Relaxed structures from a DFT study of SiH(NMe2)3 adsorbed on bare cubic TaN(100), distorted

They can include metastable forms and reference structures, such as a clean host or a free molecule. Learned potentials proposed many of the starting structures, and made any amorphous part.

A slab (C6H19N51SiTa48), relaxed in r2SCAN+rVV10 with the first 32 atoms held:
125
Lattice="12.4087 0 0 0 12.4087 0 0 0 26" pbc="T T F"
N 0 0 5
N 3.102 0 5
N 6.204 0 5
N 9.306 0 5
Ta 1.551 1.551 5
Ta 4.653 1.551 5
Ta 7.755 1.551 5
Ta 10.858 1.551 5
N 0 3.102 5
N 3.102 3.102 5
N 6.204 3.102 5
N 9.306 3.102 5
Ta 1.551 4.653 5
Ta 4.653 4.653 5
Ta 7.755 4.653 5
Ta 10.858 4.653 5
N 0 6.204 5
N 3.102 6.204 5
N 6.204 6.204 5
N 9.306 6.204 5
Ta 1.551 7.755 5
Ta 4.653 7.755 5
Ta 7.755 7.755 5
Ta 10.858 7.755 5
N 0 9.306 5
N 3.102 9.306 5
N 6.204 9.306 5
N 9.306 9.306 5
Ta 1.551 10.858 5
Ta 4.653 10.858 5
Ta 7.755 10.858 5
Ta 10.858 10.858 5
Ta 9.173 0.01 7.111
N 4.619 1.358 7.103
N 10.851 1.398 7.149
N 1.586 1.738 7.097
N 7.775 1.735 7.143
Ta 3.309 3.077 7.146
Ta 9.444 3.131 7.117
N 1.605 4.471 7.11
N 7.747 4.502 7.119
N 4.597 4.829 7.093
N 10.868 4.838 7.136
Ta 9.16 6.196 7.133
N 4.615 7.573 7.076
N 10.853 7.589 7.137
N 7.756 7.91 7.115
N 1.603 7.955 7.098
Ta 9.451 9.311 7.111
N 1.6 10.682 7.103
N 7.772 10.69 7.14
N 4.614 11.05 7.097
N 10.851 11.034 7.147
Ta 0.152 0.004 7.204
Ta 2.897 0.009 7.163
Ta 6.304 0.008 7.227
Ta 6.065 3.114 7.2
Ta 12.325 3.11 7.233
Ta 0.158 6.212 7.191
Ta 2.896 6.217 7.164
Ta 3.325 9.31 7.175
Ta 6.049 9.291 7.209
Ta 12.324 9.315 7.228
Ta 6.281 6.207 7.281
Ta 7.628 1.437 9.239
Ta 4.769 1.468 9.22
Ta 1.44 1.625 9.218
Ta 10.986 1.671 9.246
Ta 10.992 4.545 9.232
Ta 1.431 4.572 9.227
Ta 4.749 4.716 9.213
Ta 1.432 7.841 9.217
Ta 10.998 7.875 9.236
Ta 10.984 10.747 9.241
Ta 1.433 10.789 9.223
Ta 4.766 10.96 9.211
Ta 7.632 10.996 9.235
N 3.07 6.204 9.349
N 9.34 6.206 9.318
Ta 7.647 7.649 9.283
N 9.319 9.301 9.331
N 3.063 0.007 9.388
N 9.305 0.006 9.351
N 3.146 3.116 9.352
N 9.321 3.107 9.351
Ta 7.668 4.765 9.364
Ta 4.779 7.688 9.352
N 3.133 9.322 9.362
N 6.229 3.092 9.516
N 12.388 6.207 9.548
N 6.255 9.349 9.482
N 12.374 0.005 9.552
N 6.186 0.005 9.928
N 0.029 3.101 9.921
N 0.028 9.314 9.921
N 6.101 6.101 10.131
H 7.654 7.658 11.329
N 7.751 5.013 11.638
N 4.96 7.715 11.629
H 9.568 6.079 11.812
Si 6.598 6.605 11.777
H 3.708 6.015 11.898
H 5.992 9.533 11.94
H 6.095 3.736 12.029
H 2.871 7.568 11.982
H 7.669 2.942 12.102
H 9.709 4.322 12.051
H 4.221 9.653 12.053
C 9.079 5.203 12.239
C 3.8 7.046 12.249
C 7.134 3.87 12.34
C 5.092 9.024 12.285
H 8.993 5.332 13.324
H 3.884 7.053 13.339
H 8.303 8.26 13.312
H 7.174 4.018 13.423
H 5.146 8.905 13.372
N 6.794 6.809 13.515
H 5.336 5.402 14.085
C 7.721 7.759 14.087
C 6.022 6.127 14.527
H 7.201 8.538 14.667
H 8.432 7.266 14.769
H 5.422 6.827 15.131
H 6.673 5.58 15.228

A slab (C6H19N51SiTa48), relaxed in r2SCAN+rVV10 with the first 32 atoms held:
125
Lattice="12.4087 0 0 0 12.4087 0 0 0 26" pbc="T T F"
N 0 0 5
N 3.102 0 5
N 6.204 0 5
N 9.306 0 5
Ta 1.551 1.551 5
Ta 4.653 1.551 5
Ta 7.755 1.551 5
Ta 10.858 1.551 5
N 0 3.102 5
N 3.102 3.102 5
N 6.204 3.102 5
N 9.306 3.102 5
Ta 1.551 4.653 5
Ta 4.653 4.653 5
Ta 7.755 4.653 5
Ta 10.858 4.653 5
N 0 6.204 5
N 3.102 6.204 5
N 6.204 6.204 5
N 9.306 6.204 5
Ta 1.551 7.755 5
Ta 4.653 7.755 5
Ta 7.755 7.755 5
Ta 10.858 7.755 5
N 0 9.306 5
N 3.102 9.306 5
N 6.204 9.306 5
N 9.306 9.306 5
Ta 1.551 10.858 5
Ta 4.653 10.858 5
Ta 7.755 10.858 5
Ta 10.858 10.858 5
N 4.596 1.359 7.108
N 10.841 1.373 7.137
N 1.617 1.729 7.101
N 7.774 1.72 7.142
Ta 9.461 3.102 7.112
N 1.617 4.475 7.101
N 7.774 4.483 7.142
N 4.596 4.845 7.108
N 10.841 4.83 7.138
Ta 9.154 6.222 7.115
N 4.604 7.583 7.108
N 10.853 7.589 7.117
N 7.746 7.931 7.132
N 1.531 7.965 7.098
Ta 9.447 9.307 7.145
N 1.531 10.647 7.097
N 7.746 10.681 7.132
N 4.604 11.03 7.109
N 10.854 11.023 7.116
Ta 9.155 12.389 7.116
Ta 6.28 0.001 7.224
Ta 3.326 3.102 7.156
Ta 6.067 3.102 7.188
Ta 12.332 3.102 7.215
Ta 0.134 6.212 7.219
Ta 2.893 6.233 7.151
Ta 6.28 6.203 7.223
Ta 3.281 9.306 7.154
Ta 6.044 9.306 7.187
Ta 0.135 12.401 7.219
Ta 2.893 12.379 7.151
Ta 12.235 9.306 7.325
Ta 7.617 1.44 9.238
Ta 4.763 1.465 9.226
Ta 1.439 1.643 9.218
Ta 10.992 1.684 9.237
Ta 10.993 4.52 9.237
Ta 1.439 4.561 9.219
Ta 4.763 4.739 9.226
Ta 7.617 4.764 9.238
Ta 7.602 7.638 9.229
Ta 1.502 7.712 9.192
Ta 4.764 7.674 9.224
Ta 1.503 10.898 9.191
Ta 4.765 10.939 9.225
Ta 7.603 10.975 9.23
N 9.284 0.004 9.324
N 9.313 3.102 9.343
N 9.284 6.199 9.323
Ta 10.934 7.851 9.316
N 9.257 9.306 9.348
Ta 10.937 10.762 9.316
N 3.066 0.025 9.419
N 3.14 3.102 9.363
N 3.066 6.179 9.42
N 3.14 9.306 9.353
N 12.375 0.025 9.545
N 6.229 3.102 9.547
N 12.374 6.179 9.546
N 6.21 9.306 9.546
N 0.141 9.305 9.645
N 6.183 0.002 9.944
N 6.183 6.202 9.944
N 0.025 3.102 9.952
N 10.846 7.823 11.745
N 10.865 10.793 11.743
H 10.392 0.446 11.828
H 10.339 5.769 11.827
H 0.122 6.58 11.938
H 8.945 6.848 11.89
H 8.665 9.324 11.895
H 8.981 11.798 11.894
H 0.16 12.009 11.93
H 0.497 8.306 12.007
H 0.509 10.278 11.995
C 9.972 6.716 12.233
C 10.01 11.914 12.234
C 12.191 7.545 12.316
Si 10.06 9.313 12.349
C 12.216 11.049 12.308
H 9.992 6.669 13.328
H 10.035 11.96 13.329
H 12.148 7.493 13.408
H 12.178 11.1 13.401
H 7.845 9.343 13.971
N 9.949 9.316 14.059
H 12.001 9.296 14.555
C 8.647 9.335 14.708
C 11.024 9.308 15.033
H 8.515 8.452 15.347
H 8.538 10.225 15.341
H 10.958 8.426 15.684
H 10.976 10.196 15.678

A slab (C6H19N51SiTa48), relaxed in r2SCAN+rVV10 with the first 32 atoms held:
125
Lattice="12.4087 0 0 0 12.4087 0 0 0 26" pbc="T T F"
N 0 0 5
N 3.102 0 5
N 6.204 0 5
N 9.306 0 5
Ta 1.551 1.551 5
Ta 4.653 1.551 5
Ta 7.755 1.551 5
Ta 10.858 1.551 5
N 0 3.102 5
N 3.102 3.102 5
N 6.204 3.102 5
N 9.306 3.102 5
Ta 1.551 4.653 5
Ta 4.653 4.653 5
Ta 7.755 4.653 5
Ta 10.858 4.653 5
N 0 6.204 5
N 3.102 6.204 5
N 6.204 6.204 5
N 9.306 6.204 5
Ta 1.551 7.755 5
Ta 4.653 7.755 5
Ta 7.755 7.755 5
Ta 10.858 7.755 5
N 0 9.306 5
N 3.102 9.306 5
N 6.204 9.306 5
N 9.306 9.306 5
Ta 1.551 10.858 5
Ta 4.653 10.858 5
Ta 7.755 10.858 5
Ta 10.858 10.858 5
N 4.626 1.353 7.102
N 10.844 1.387 7.149
N 1.592 1.728 7.099
N 7.771 1.722 7.146
Ta 3.317 3.074 7.147
Ta 9.438 3.115 7.119
N 1.605 4.462 7.097
N 7.745 4.502 7.15
N 4.601 4.827 7.101
N 10.864 4.825 7.124
Ta 9.15 6.2 7.119
N 4.595 7.588 7.114
N 10.854 7.582 7.126
N 7.751 7.906 7.096
N 1.604 7.951 7.11
Ta 3.312 9.342 7.146
Ta 9.446 9.302 7.114
N 1.585 10.681 7.097
N 7.769 10.681 7.147
N 4.627 11.059 7.105
Ta 9.171 12.404 7.113
Ta 0.147 0.002 7.206
Ta 6.06 3.113 7.223
Ta 12.324 3.098 7.226
Ta 0.153 6.209 7.187
Ta 2.887 6.206 7.16
Ta 6.063 9.294 7.205
Ta 12.322 9.308 7.231
N 10.854 11.025 7.151
Ta 2.901 12.407 7.163
Ta 6.308 12.405 7.239
Ta 6.296 6.203 7.276
Ta 7.629 1.419 9.242
Ta 4.764 1.469 9.218
Ta 1.43 1.624 9.218
Ta 10.988 1.666 9.244
Ta 10.99 4.545 9.218
Ta 1.423 4.572 9.214
Ta 4.778 4.736 9.243
Ta 4.771 7.663 9.238
Ta 1.433 7.842 9.223
Ta 10.991 7.876 9.228
Ta 10.982 10.748 9.245
Ta 1.434 10.793 9.217
Ta 4.762 10.913 9.22
Ta 7.63 10.96 9.245
N 3.133 3.112 9.333
N 9.316 3.114 9.339
N 3.057 6.218 9.35
N 9.355 6.191 9.273
N 3.146 9.288 9.348
N 9.316 9.301 9.332
Ta 7.66 4.778 9.382
Ta 7.661 7.626 9.363
N 3.065 12.407 9.381
N 9.301 12.406 9.355
N 6.244 3.083 9.531
N 12.385 6.21 9.543
N 6.232 9.306 9.547
N 12.374 0.003 9.56
N 0.028 3.101 9.924
N 0.023 9.316 9.917
N 6.169 12.399 9.892
N 6.061 6.245 10.276
H 7.944 7.391 11.144
H 3.897 5.116 11.245
H 4.622 3.518 11.739
N 7.97 4.952 11.732
H 9.616 6.288 11.717
H 10.045 4.567 11.859
Si 6.616 6.197 11.946
H 8.461 2.924 12.003
H 6.726 3.26 12.103
C 4.328 4.529 12.078
C 9.326 5.341 12.163
C 7.71 3.636 12.364
H 3.453 4.383 12.726
N 5.354 5.272 12.748
H 7.778 9.269 12.703
H 8.827 7.884 13.013
N 6.76 7.453 13.13
H 9.373 5.414 13.256
C 7.889 8.35 13.3
H 5.404 9.064 13.284
H 7.797 3.702 13.453
H 4.682 7.457 13.487
C 5.562 8.059 13.701
C 5.417 4.938 14.158
H 5.55 3.858 14.318
H 7.963 8.641 14.355
H 6.248 5.458 14.634
H 4.493 5.232 14.676
H 5.658 8.163 14.789

A slab (C6H19N51SiTa48), relaxed in rev-vdW-DF2 with the first 32 atoms held:
125
Lattice="12.4534 0 0 0 12.4534 0 0 0 26.0936" pbc="T T F"
N 0 0 5.018
N 3.113 0 5.018
N 6.226 0 5.018
N 9.339 0 5.018
Ta 1.557 1.557 5.018
Ta 4.67 1.557 5.018
Ta 7.783 1.557 5.018
Ta 10.897 1.557 5.018
N 0 3.113 5.018
N 3.113 3.113 5.018
N 6.226 3.113 5.018
N 9.339 3.113 5.018
Ta 1.557 4.67 5.018
Ta 4.67 4.67 5.018
Ta 7.783 4.67 5.018
Ta 10.897 4.67 5.018
N 0 6.226 5.018
N 3.113 6.226 5.018
N 6.226 6.226 5.018
N 9.339 6.226 5.018
Ta 1.557 7.783 5.018
Ta 4.67 7.783 5.018
Ta 7.783 7.783 5.018
Ta 10.897 7.783 5.018
N 0 9.339 5.018
N 3.113 9.339 5.018
N 6.226 9.339 5.018
N 9.339 9.339 5.018
Ta 1.557 10.897 5.018
Ta 4.67 10.897 5.018
Ta 7.783 10.897 5.018
Ta 10.897 10.897 5.018
N 4.66 1.379 7.146
N 1.572 1.736 7.147
N 7.785 4.519 7.138
N 4.62 4.837 7.131
N 4.638 7.615 7.108
N 7.783 7.942 7.132
N 1.585 7.98 7.144
N 4.653 11.077 7.14
Ta 0.133 0.003 7.247
Ta 2.946 0.009 7.186
Ta 9.207 0.007 7.157
N 10.894 1.399 7.167
N 7.798 1.736 7.166
Ta 3.294 3.088 7.17
Ta 6.108 3.134 7.237
Ta 9.477 3.129 7.166
N 1.591 4.494 7.153
N 10.895 4.849 7.153
Ta 0.134 6.235 7.238
Ta 2.938 6.245 7.192
Ta 9.184 6.225 7.179
N 10.889 7.622 7.16
Ta 3.308 9.344 7.198
Ta 6.085 9.321 7.244
Ta 9.48 9.344 7.158
N 1.587 10.728 7.152
N 7.794 10.732 7.162
N 10.889 11.067 7.165
Ta 6.335 0.008 7.255
Ta 12.354 3.119 7.256
Ta 6.302 6.231 7.28
Ta 12.354 9.349 7.256
Ta 4.757 1.499 9.265
Ta 7.681 1.463 9.277
Ta 1.475 1.555 9.265
Ta 10.991 1.631 9.274
Ta 10.997 4.597 9.256
Ta 1.465 4.664 9.268
Ta 4.744 4.725 9.262
Ta 7.685 7.693 9.317
Ta 1.463 7.794 9.261
Ta 11.001 7.865 9.266
Ta 10.994 10.831 9.272
Ta 1.468 10.898 9.272
Ta 4.751 10.98 9.253
Ta 7.685 11.015 9.272
N 9.349 0.006 9.421
N 3.15 3.125 9.382
N 9.345 3.115 9.408
Ta 7.699 4.761 9.395
N 3.074 6.223 9.436
N 9.374 6.23 9.382
Ta 4.767 7.721 9.388
N 9.338 9.338 9.383
N 3.138 9.357 9.4
N 3.076 0.007 9.475
N 6.258 9.381 9.516
N 12.419 0.004 9.648
N 6.237 3.102 9.553
N 12.42 6.228 9.636
N 0.045 3.111 9.76
N 0.043 9.348 9.768
N 6.205 0.007 9.856
N 6.134 6.138 10.127
H 7.697 7.69 11.332
N 7.745 5.009 11.684
N 4.963 7.719 11.677
Si 6.63 6.638 11.803
H 9.589 6.05 11.87
H 3.757 5.975 11.958
H 5.962 9.57 11.973
H 6.049 3.762 12.062
H 9.695 4.279 12.111
H 2.873 7.513 12.066
H 4.178 9.642 12.126
H 7.617 2.93 12.151
C 9.077 5.177 12.297
C 3.828 7.014 12.316
C 5.077 9.033 12.339
C 7.095 3.876 12.384
H 8.384 8.405 13.192
H 8.988 5.313 13.389
H 3.932 7.016 13.413
H 5.159 8.912 13.433
H 7.13 4.023 13.476
N 6.911 6.928 13.531
C 7.855 7.913 14.021
H 5.496 5.517 14.225
C 6.204 6.266 14.607
H 7.35 8.705 14.614
H 8.621 7.451 14.678
H 5.628 6.985 15.229
H 6.902 5.742 15.293

A slab (C6H19N51SiTa48), relaxed in vdW-DF2 with the first 32 atoms held:
125
Lattice="12.7711 0 0 0 12.7711 0 0 0 26.7592" pbc="T T F"
N 0 0 5.146
N 3.193 0 5.146
N 6.385 0 5.146
N 9.578 0 5.146
Ta 1.596 1.596 5.146
Ta 4.789 1.596 5.146
Ta 7.981 1.596 5.146
Ta 11.175 1.596 5.146
N 0 3.193 5.146
N 3.193 3.193 5.146
N 6.385 3.193 5.146
N 9.578 3.193 5.146
Ta 1.596 4.789 5.146
Ta 4.789 4.789 5.146
Ta 7.981 4.789 5.146
Ta 11.175 4.789 5.146
N 0 6.385 5.146
N 3.193 6.385 5.146
N 6.385 6.385 5.146
N 9.578 6.385 5.146
Ta 1.596 7.981 5.146
Ta 4.789 7.981 5.146
Ta 7.981 7.981 5.146
Ta 11.175 7.981 5.146
N 0 9.578 5.146
N 3.193 9.578 5.146
N 6.385 9.578 5.146
N 9.578 9.578 5.146
Ta 1.596 11.175 5.146
Ta 4.789 11.175 5.146
Ta 7.981 11.175 5.146
Ta 11.175 11.175 5.146
N 4.735 1.383 7.32
N 8.043 1.722 7.348
N 1.661 1.799 7.316
Ta 9.627 3.376 7.347
N 1.659 4.63 7.339
N 7.843 4.685 7.292
N 4.746 4.95 7.328
N 4.76 7.771 7.279
N 11.135 7.885 7.343
N 8.026 8.046 7.334
N 1.671 8.198 7.316
Ta 9.664 9.708 7.325
N 1.658 11.018 7.337
N 4.751 11.339 7.329
Ta 9.512 12.665 7.33
Ta 0.183 0.039 7.419
Ta 2.959 0.019 7.377
N 11.126 1.528 7.362
Ta 3.432 3.164 7.358
Ta 6.21 3.168 7.405
N 11.304 4.945 7.373
Ta 9.521 6.225 7.375
Ta 0.202 6.425 7.399
Ta 2.977 6.408 7.382
Ta 6.21 9.53 7.438
Ta 3.45 9.556 7.391
N 7.909 11.017 7.384
N 11.26 11.347 7.393
Ta 6.445 -0.001 7.502
Ta 12.742 3.205 7.516
Ta 12.731 9.602 7.503
Ta 6.424 6.382 7.579
Ta 4.944 1.486 9.545
Ta 7.843 1.455 9.532
Ta 1.457 1.71 9.544
Ta 11.318 1.756 9.547
Ta 4.92 4.875 9.542
Ta 1.441 8.114 9.539
Ta 11.324 8.133 9.529
Ta 4.938 11.318 9.535
N 3.183 0.005 9.601
N 9.56 0.016 9.602
N 3.228 3.208 9.573
N 9.613 3.212 9.615
Ta 1.47 4.683 9.555
Ta 11.352 4.661 9.558
N 3.194 6.384 9.595
N 9.624 6.421 9.592
Ta 7.865 7.87 9.561
N 3.205 9.595 9.597
N 9.609 9.575 9.589
Ta 11.327 11.038 9.575
Ta 1.456 11.079 9.554
Ta 7.844 11.348 9.57
Ta 7.922 4.929 9.695
Ta 4.925 7.9 9.688
N 12.731 0.019 9.801
N 6.421 3.185 9.773
N 12.762 6.4 9.79
N 6.445 9.625 9.761
N 6.379 0.014 10.309
N 0.035 3.195 10.297
N 0.022 9.587 10.296
N 6.278 6.267 10.519
H 7.803 7.828 11.759
N 8.023 5.158 12.019
N 5.088 7.95 12.014
H 9.808 6.316 12.21
Si 6.771 6.767 12.194
H 3.771 6.277 12.297
H 6.157 9.772 12.327
H 6.439 3.76 12.406
H 10.04 4.57 12.437
H 2.978 7.854 12.392
H 4.392 9.928 12.449
H 8.061 3.059 12.461
C 9.365 5.414 12.63
C 3.891 7.303 12.649
C 7.468 3.946 12.714
C 5.25 9.282 12.676
H 9.274 5.531 13.715
H 3.984 7.302 13.738
H 7.503 4.077 13.799
H 5.306 9.164 13.763
H 8.334 8.405 13.924
N 6.867 6.874 13.969
H 5.423 5.378 14.389
C 7.756 7.827 14.646
C 6.074 6.08 14.913
H 8.467 7.31 15.308
H 7.187 8.538 15.266
H 5.437 6.718 15.545
H 6.718 5.497 15.589
